Relaxed surfaces of YSnPd6 (Fm-3m)

Miller indices refer to the conventional cell with roughly a = 7.9 Å. A slab's termination, or an adsorbate's site, needn't be the most stable one. Unless it was free, the lattice is the bulk crystal's, which may come from another functional.

A (111) slab (12 Pd, 2 Sn and 2 Y atoms), relaxed in RPBE with the first 8 atoms held:
16
Lattice="5.824 0 0 -2.912 5.0437 0 0 0 22.4329" pbc="T T F"
Pd 1.47 0.849 6.432
Pd 4.354 0.849 6.432
Pd 2.912 3.346 6.432
Sn 0 3.362 6.525
Y 0 0 8.778
Pd 2.912 0 8.778
Pd -1.456 2.522 8.778
Pd 1.456 2.522 8.778
Pd 0 1.708 11.155
Sn 2.912 1.681 11.164
Pd -1.432 4.189 11.155
Pd 1.432 4.189 11.155
Pd 1.467 0.847 13.446
Pd 4.357 0.847 13.446
Pd 2.912 3.35 13.446
Y 0 3.362 13.63

A (111) slab (12 Pd, 2 Sn and 2 Y atoms), relaxed in RPBE with the first 8 atoms held:
16
Lattice="5.824 0 0 -2.912 5.0437 0 0 0 22.4329" pbc="T T F"
Y 0 3.362 6.316
Pd 1.469 0.848 6.482
Pd 4.355 0.848 6.482
Pd 2.912 3.347 6.482
Pd 0 1.681 8.778
Sn 2.912 1.681 8.778
Pd -1.456 4.203 8.778
Pd 1.456 4.203 8.778
Pd 2.912 0.015 11.128
Pd 1.469 2.515 11.128
Pd 4.355 2.515 11.128
Y 0 0 11.23
Sn 0 3.362 13.378
Pd 1.477 0.852 13.512
Pd 4.347 0.852 13.512
Pd 2.912 3.339 13.512

A (111) slab with O added as an adsorbate (1 O, 12 Pd, 2 Sn and 2 Y atoms), relaxed in RPBE with the first 8 atoms held:
17
Lattice="5.824 0 0 -2.912 5.0437 0 0 0 22.4329" pbc="T T F"
Pd 1.47 0.849 6.432
Pd 4.354 0.849 6.432
Pd 2.912 3.346 6.432
Sn 0 3.362 6.525
Y 0 0 8.778
Pd 2.912 0 8.778
Pd -1.456 2.522 8.778
Pd 1.456 2.522 8.778
Sn 2.912 1.69 11.138
Pd -1.418 4.208 11.122
Pd 1.418 4.208 11.122
Pd 0 1.732 11.225
Pd 2.912 3.36 13.332
Pd 1.454 0.836 13.432
Pd 4.37 0.836 13.432
Y 0 3.312 13.94
O 2.912 0.126 14.847

A (111) slab with O added as an adsorbate (1 O, 12 Pd, 2 Sn and 2 Y atoms), relaxed in RPBE with the first 8 atoms held:
17
Lattice="5.824 0 0 -2.912 5.0437 0 0 0 22.4329" pbc="T T F"
Pd 1.47 0.849 6.432
Pd 4.354 0.849 6.432
Pd 2.912 3.346 6.432
Sn 0 3.362 6.525
Y 0 0 8.778
Pd 2.912 0 8.778
Pd -1.456 2.522 8.778
Pd 1.456 2.522 8.778
Sn 2.95 1.703 11.133
Pd 1.438 4.193 11.135
Pd -0.003 1.737 11.158
Pd -1.409 4.173 11.158
Pd 1.516 0.875 13.336
Pd 4.411 0.888 13.445
Pd 2.975 3.376 13.445
Y 0.002 3.363 13.889
O 1.621 4.298 14.802

A (111) slab with CO added as an adsorbate (1 C, 1 O, 12 Pd, 2 Sn and 2 Y atoms), relaxed in RPBE with the first 8 atoms held:
18
Lattice="5.824 0 0 -2.912 5.0437 0 0 0 22.4329" pbc="T T F"
Pd 1.47 0.849 6.432
Pd 4.354 0.849 6.432
Pd 2.912 3.346 6.432
Sn 0 3.362 6.525
Y 0 0 8.778
Pd 2.912 0 8.778
Pd -1.456 2.522 8.778
Pd 1.456 2.522 8.778
Sn 2.912 1.675 11.051
Pd 0 1.706 11.197
Pd -1.427 4.179 11.195
Pd 1.427 4.179 11.195
Pd 1.476 0.839 13.494
Pd 4.349 0.839 13.493
Pd 2.913 3.328 13.49
Y 0.001 3.35 13.651
C 2.913 1.671 14.827
O 2.913 1.677 16.023

A (111) slab with CO added as an adsorbate (1 C, 1 O, 12 Pd, 2 Sn and 2 Y atoms), relaxed in RPBE with the first 8 atoms held:
18
Lattice="5.824 0 0 -2.912 5.0437 0 0 0 22.4329" pbc="T T F"
Pd 1.47 0.849 6.432
Pd 4.354 0.849 6.432
Pd 2.912 3.346 6.432
Sn 0 3.362 6.525
Y 0 0 8.778
Pd 2.912 0 8.778
Pd -1.456 2.522 8.778
Pd 1.456 2.522 8.778
Sn 2.913 1.681 11.12
Pd -1.421 4.183 11.127
Pd -0.033 1.705 11.212
Pd 1.419 4.22 11.212
Pd 1.614 0.778 13.389
Pd 3.046 3.257 13.389
Y 0.105 3.302 13.632
Pd 4.591 0.712 13.651
C 4.383 0.831 15.533
O 4.261 0.901 16.687
